Relaxed crystal structures

PtS (R-3m), relaxed in optB86b-vdW:
{"group": "R-3m", "cell": {"a": 3.615, "c": 18.86}, "sites": [["Pt", "6c", 0, 0, 0.1214], ["S", "6c", 0, 0, 0.3998]]}

SrCu2 (P6/mmm), relaxed in optB86b-vdW:
{"group": "P6/mmm", "cell": {"a": 4.268, "c": 4.143}, "sites": [["Sr", "1a", 0, 0, 0], ["Cu", "2d", "1/3", "2/3", 0.5]]}
